Relaxed structures: AlP/GaP0.6875Sb0.3125 on GaAs(001)

Each layer is strained to the substrate's lattice, and an alloy is one quasirandom cell.

A superlattice of the two layers (Al24Ga24P42Sb6), relaxed in r2SCAN:
96
Lattice="7.9917 0 0 0 7.9917 0 0 0 32.7112" pbc="T T T"
Al 3.97 4.007 0.623
Al 0 7.985 0.594
Al 3.994 7.975 0.568
Al 0.022 3.993 0.653
P 5.985 3.999 1.933
P 2.004 7.982 1.915
P 5.986 7.983 1.91
P 2.004 3.999 1.976
Al 5.987 1.992 3.247
Al 2.003 1.983 3.262
Al 1.999 6.003 3.272
Al 5.99 5.995 3.257
P 3.999 1.99 4.588
P 7.988 1.991 4.577
P 3.998 5.997 4.592
P 7.988 5.997 4.587
Al 7.989 0 5.912
Al -0.001 3.992 5.906
Al 3.996 3.993 5.911
Al 3.998 7.991 5.918
P 1.996 0 7.239
P 5.995 0 7.237
P 1.996 3.994 7.238
P 5.995 3.994 7.238
Al 1.997 1.996 8.568
Al 5.994 1.993 8.562
Al 1.997 5.994 8.567
Al 5.995 5.996 8.561
P 4 1.992 9.891
P 7.987 1.991 9.891
P 4 5.999 9.889
P 7.988 5.999 9.892
Al -0.001 0 11.23
Al 3.997 0 11.23
Al 4.007 3.996 11.204
Al 7.98 3.994 11.204
P 1.997 3.994 12.495
P 5.994 3.995 12.549
P 1.998 0.001 12.561
P 5.995 0.001 12.568
Al 1.999 2.034 13.849
Al 1.997 5.958 13.845
Al 5.994 2.005 13.89
Al 5.995 5.987 13.887
P 0.023 2.031 15.195
P 3.975 2.032 15.187
P 0.022 5.96 15.185
P 3.974 5.961 15.181
Ga 3.876 7.99 16.443
Ga 0.118 7.987 16.452
Ga 0.009 4.001 16.592
Ga 3.989 4 16.585
P 2.004 4.005 17.932
P 5.989 4.004 17.946
P 2.003 7.988 17.869
Sb 5.988 7.986 17.923
Ga 1.999 1.977 19.224
Ga 2.01 6.02 19.252
Ga 5.991 2.122 19.377
Ga 5.983 5.873 19.404
P 0.044 2.001 20.615
P 3.949 2.003 20.625
P 0.045 5.998 20.63
P 3.951 5.994 20.689
Ga 0.131 3.995 21.902
Ga 0.012 0.009 21.982
Ga 3.986 0.043 22.027
Ga 3.844 3.963 21.957
P 1.974 0.026 23.364
P 6.025 0.055 23.363
P 1.961 3.961 23.354
Sb 6.01 3.981 23.399
Ga 1.99 5.967 24.611
Ga 1.89 2.014 24.756
Ga 5.993 6.172 24.778
Ga 6.146 1.864 24.918
P 0.073 1.994 26.319
Sb 3.963 1.989 26.327
Sb 0.053 5.996 26.309
Sb 3.936 5.99 26.319
Ga 0.175 0.131 27.769
Ga 0.007 3.87 27.841
Ga 3.786 7.988 27.918
Ga 4.006 3.983 27.976
Sb 6.013 0.015 29.225
P 1.942 0.025 29.333
P 1.975 3.965 29.252
P 6.027 3.956 29.265
Ga 1.958 5.963 30.607
Ga 1.99 2.022 30.657
Ga 5.994 2.107 30.738
Ga 6.031 5.863 30.681
P 0.016 2.024 32.03
P 3.973 2.024 32.016
P 0.017 5.957 32.018
P 3.978 5.96 31.951
